Relaxed crystal structures

Tl2RhF5 (P4/mmm), relaxed in r2SCAN:
{"group": "P4/mmm", "cell": {"a": 6.188, "c": 3.976}, "sites": [["Tl", "2e", 0, 0.5, 0.5], ["Rh", "1a", 0, 0, 0], ["F", "1b", 0, 0, 0.5], ["F", "4j", 0.2257, 0.2257, 0]]}

Cs2PdF5 (P4/mmm), relaxed in r2SCAN:
{"group": "P4/mmm", "cell": {"a": 6.403, "c": 4.296}, "sites": [["Cs", "2e", 0, 0.5, 0.5], ["Pd", "1a", 0, 0, 0], ["F", "1b", 0, 0, 0.5], ["F", "4j", 0.2167, 0.2167, 0]]}

Cs2AgF5 (P4/mmm), relaxed in r2SCAN:
{"group": "P4/mmm", "cell": {"a": 6.612, "c": 4.156}, "sites": [["Cs", "2e", 0, 0.5, 0.5], ["Ag", "1a", 0, 0, 0], ["F", "1b", 0, 0, 0.5], ["F", "4j", 0.2206, 0.2206, 0]]}

Cs2NiF5 (P4/mmm), relaxed in r2SCAN:
{"group": "P4/mmm", "cell": {"a": 6.381, "c": 4.095}, "sites": [["Cs", "2e", 0, 0.5, 0.5], ["Ni", "1a", 0, 0, 0], ["F", "1b", 0, 0, 0.5], ["F", "4j", 0.201, 0.201, 0]]}

CsAg2F5 (Cmmm), relaxed in r2SCAN:
{"group": "Cmmm", "cell": {"a": 12.678, "b": 5.122, "c": 4.19}, "sites": [["Cs", "2c", 0.5, 0, 0.5], ["Ag", "4g", 0.1658, 0, 0], ["F", "2a", 0, 0, 0], ["F", "4g", 0.33, 0, 0], ["F", "4h", 0.1589, 0, 0.5]]}

Cs2PdF5 (P4/mmm), relaxed in HSE06:
{"group": "P4/mmm", "cell": {"a": 6.504, "c": 4.336}, "sites": [["Cs", "2e", 0, 0.5, 0.5], ["Pd", "1a", 0, 0, 0], ["F", "1b", 0, 0, 0.5], ["F", "4j", 0.2121, 0.2121, 0]]}

K2AgF5 (P4/mmm), relaxed in r2SCAN:
{"group": "P4/mmm", "cell": {"a": 6.009, "c": 4.045}, "sites": [["K", "2e", 0, 0.5, 0.5], ["Ag", "1a", 0, 0, 0], ["F", "1b", 0, 0, 0.5], ["F", "4j", 0.2415, 0.2415, 0]]}

K2CoF5 (P4/mmm), relaxed in r2SCAN:
{"group": "P4/mmm", "cell": {"a": 5.854, "c": 3.712}, "sites": [["K", "2e", 0, 0.5, 0.5], ["Co", "1a", 0, 0, 0], ["F", "1b", 0, 0, 0.5], ["F", "4j", 0.2211, 0.2211, 0]]}

Rb2NiF5 (P4/mmm), relaxed in r2SCAN:
{"group": "P4/mmm", "cell": {"a": 5.995, "c": 4.001}, "sites": [["Rb", "2e", 0, 0.5, 0.5], ["Ni", "1a", 0, 0, 0], ["F", "1b", 0, 0, 0.5], ["F", "4j", 0.2139, 0.2139, 0]]}
